Relaxed structures from a DFT study of Hf5Si4 (P41212)

They can include metastable forms and reference structures, such as a clean host or a free molecule. Learned potentials proposed many of the starting structures, and made any amorphous part.

A crystal (Hf5Si4), relaxed in rev-vdW-DF2:
{"group": "P4_12_12", "cell": {"a": 7.046, "c": 12.83}, "sites": [["Hf", "4a", 0.1738, 0.8262, 0.75], ["Hf", "8b", 0.0009, 0.1474, 0.6264], ["Hf", "8b", 0.0021, 0.346, 0.0325], ["Si", "8b", 0.0462, 0.697, 0.936], ["Si", "8b", 0.1453, 0.2043, 0.8237]]}
